Relaxed crystal structures

MnCoIr4Al2 (P4/mmm), relaxed in r2SCAN:
{"group": "P4/mmm", "cell": {"a": 4.238, "c": 5.986}, "sites": [["Mn", "1a", 0, 0, 0], ["Co", "1d", 0.5, 0.5, 0.5], ["Al", "1c", 0.5, 0.5, 0], ["Al", "1b", 0, 0, 0.5], ["Ir", "4i", 0, 0.5, 0.2518]]}

Mn2CoIr6Ga2Ge (Immm), relaxed in r2SCAN:
{"group": "Immm", "cell": {"a": 4.267, "b": 12.781, "c": 6.026}, "sites": [["Co", "2a", 0, 0, 0], ["Mn", "4g", 0, 0.3307, 0], ["Ge", "2c", 0.5, 0.5, 0], ["Ga", "4h", 0, 0.3331, 0.5], ["Ir", "4j", 0.5, 0, 0.2503], ["Ir", "8l", 0, 0.1636, 0.2501]]}
